Relaxed surfaces of SbLiAlCu3O6 (C2)

Miller indices refer to the conventional cell with roughly a = 5.2 Å, b = 9.0 Å, c = 6.0 Å, beta = 106.9°. A slab's termination, or an adsorbate's site, needn't be the most stable one. Unless it was free, the lattice is the bulk crystal's, which may come from another functional.

A (100) slab (5 Al, 15 Cu, 5 Li, 30 O and 5 Sb atoms), relaxed in r2SCAN:
60
Lattice="5.9903 0 0 0 8.9392 0 0 0 25.4147" pbc="T T F"
O 5.77 7.547 7.108
O 5.785 4.247 7.233
O 5.859 1.528 7.472
Li 4.933 5.842 7.629
Cu 1.659 1.564 7.725
O 3.479 1.581 7.722
Sb 4.683 0.003 7.828
Cu 1.505 4.218 7.797
Cu 1.486 7.677 7.793
Al 4.761 3 7.873
O 3.309 4.242 8.269
O 3.247 7.652 8.335
O 4.984 2.991 9.713
O 4.922 6.024 9.795
O 4.967 8.848 9.759
Sb 3.729 4.477 10.196
Cu 0.735 6.004 10.199
Al 3.729 7.453 10.211
Cu 0.748 3.02 10.299
Cu 0.751 8.857 10.294
Li 3.82 1.504 10.373
O 2.54 6.025 10.579
O 2.524 8.821 10.78
O 2.492 3.069 10.873
O 4.222 4.367 12.137
O 4.246 7.522 12.074
O 4.183 1.543 12.328
Cu 5.988 1.536 12.707
Al 2.993 3.01 12.707
Cu 5.988 4.404 12.707
Li 2.993 5.953 12.707
Cu 5.988 7.485 12.707
Sb 2.993 8.931 12.707
O 1.802 1.543 13.086
O 1.764 4.367 13.277
O 1.739 7.522 13.341
O 3.493 3.069 14.542
O 3.462 8.821 14.635
O 3.445 6.025 14.836
Li 2.166 1.504 15.042
Cu 5.238 3.02 15.116
Cu 5.234 8.857 15.12
Sb 2.256 4.477 15.218
Cu 5.251 6.004 15.216
Al 2.256 7.453 15.204
O 1.063 6.024 15.619
O 1.001 2.991 15.701
O 1.018 8.848 15.656
O 2.677 4.242 17.146
O 2.739 7.652 17.08
Al 1.225 3 17.542
Sb 1.302 0.003 17.587
Cu 4.48 4.218 17.618
Cu 4.5 7.677 17.621
O 2.506 1.581 17.693
Cu 4.327 1.564 17.689
Li 1.052 5.842 17.786
O 0.127 1.528 17.942
O 0.2 4.247 18.182
O 0.215 7.547 18.306

A (010) slab (3 Al, 9 Cu, 3 Li, 18 O and 3 Sb atoms), relaxed in r2SCAN with the first 12 atoms held:
36
Lattice="5.1625 0 0 1.7392 5.7323 0 0 0 26.1995" pbc="T T F"
Sb 2.581 0 11.61
O 0.881 1.021 11.743
Cu 0.87 2.866 11.714
O 6.021 4.711 11.743
O 3.547 1.023 13.017
Cu 3.451 2.866 13.04
O 3.355 4.71 13.017
Al 0 0 13.101
O 0.73 1.025 14.54
O 6.172 4.708 14.54
Li 2.581 0 14.59
Cu 0.87 2.866 14.556
Sb 0 0 6.964
O 3.437 1.096 7.387
O 3.464 4.637 7.387
Cu 3.451 2.866 7.538
O 0.939 1.033 8.45
O 5.963 4.699 8.45
Cu 0.87 2.866 8.478
Al 2.581 0 8.578
Li 0 0 10.016
O 3.302 1.025 10.087
Cu 3.451 2.866 10.108
O 3.6 4.708 10.087
Sb 0 0 16.099
O 3.467 1.022 16.154
Cu 3.451 2.866 16.2
O 3.435 4.71 16.154
O 0.975 1.045 17.478
Cu 0.87 2.866 17.475
O 5.926 4.687 17.478
Al 2.581 0 17.751
Cu 3.451 2.866 18.713
O 3.456 1.098 18.887
O 3.446 4.634 18.887
Li 0 0 19.031

A (13-1) slab (5 Al, 15 Cu, 5 Li, 30 O and 5 Sb atoms), relaxed in r2SCAN with the first 18 atoms held:
60
Lattice="6.6767 0 0 -2.7063 8.0111 0 0 0 25.4402" pbc="T T F"
O 4.353 1.116 10.661
O 0.446 6.606 10.8
O -0.958 3.727 10.882
O 2.141 0.506 12.086
O 3.587 3.363 12.171
O -1.808 5.851 12.309
Cu 0.632 1.381 12.693
Li 3.97 1.362 12.721
Al 5.294 4.032 12.722
Cu 1.955 4.065 12.672
Sb -0.059 6.703 12.721
Cu 3.279 6.645 12.807
O 0.323 4.794 13.134
O 5.799 2.273 13.273
O 1.689 7.405 13.354
O 4.788 4.185 14.559
O -0.442 7.041 14.644
O 3.545 1.518 14.782
O 0.802 1.149 7.134
O 2.303 4.077 7.244
O 3.447 6.539 7.416
Cu 0.677 4.783 7.583
Li 2.331 2.27 7.677
Cu -0.659 2.033 7.827
O -1.064 5.474 7.754
Sb -1.532 7.421 7.835
Al 3.784 4.749 7.864
Cu 1.862 7.256 7.939
O 4.513 3.007 8.31
O 2.99 0.032 8.379
O 3.536 4.897 9.699
O 2.226 2.175 9.833
O -1.778 7.635 9.767
Al 2.646 0.356 10.246
Sb 3.981 3.023 10.232
Cu 5.978 0.355 10.263
Cu 0.634 2.969 10.33
Cu 1.984 5.742 10.262
Li -1.412 5.7 10.351
Li -0.019 5.018 15.083
Cu 3.26 5.045 15.126
Cu 1.964 2.353 15.211
Sb 5.298 2.368 15.202
Cu -2.075 7.742 15.162
Al 1.245 7.721 15.21
O 5.666 0.455 15.618
O 0.384 3.165 15.724
O 1.727 5.93 15.697
O 5.014 2.733 17.136
O 0.698 7.799 17.073
Cu 3.378 3.444 17.525
Cu 1.909 0.737 17.616
Al 0.153 3.26 17.567
Sb 1.371 6.004 17.619
O -0.433 5.126 17.7
Li 5.692 0.645 17.785
Cu 4.568 5.933 17.868
O 1.757 4.114 18.007
O 0.505 1.685 18.209
O 2.977 6.759 18.325

A (110) slab (3 Al, 9 Cu, 3 Li, 18 O and 3 Sb atoms), relaxed in r2SCAN with the first 14 atoms held:
36
Lattice="5.1614 0 0 0.8698 5.9269 0 0 0 27.0395" pbc="T T F"
O 4.184 3.411 11.252
Li 0.868 4.412 11.464
O 2.714 5.387 11.771
Cu 1.813 1.246 12.235
O 1.833 3.025 12.727
Al 3.449 4.034 12.905
O 5.06 5.002 13.251
Cu 4.274 0.885 13.609
O 4.33 2.699 13.952
Sb 0.867 3.655 14.346
O 2.568 4.678 14.478
Cu 1.671 0.51 15.038
O 1.602 2.275 15.576
Li 3.447 3.276 15.788
Li 3.789 5.908 7.35
O 4.601 0.63 7.511
Cu 4.572 2.374 8.04
O 4.499 4.226 8.382
Al 0.855 5.404 8.72
O 1.706 0.244 8.902
Cu 1.727 2.065 9.296
O 1.783 3.909 9.474
Sb 3.476 4.783 10.029
O 5.173 5.805 10.286
Cu 4.252 1.636 10.822
O 5.284 4.242 16.076
Cu 4.392 0.095 16.528
O 4.378 1.885 16.963
Al 0.813 2.89 17.275
O 2.391 3.818 17.716
Cu 2.48 5.635 17.955
O 1.684 1.517 18.174
Sb 3.428 2.345 18.62
O 4.985 3.567 18.76
Cu 4.87 5.341 19.22
O 3.94 1.087 19.927
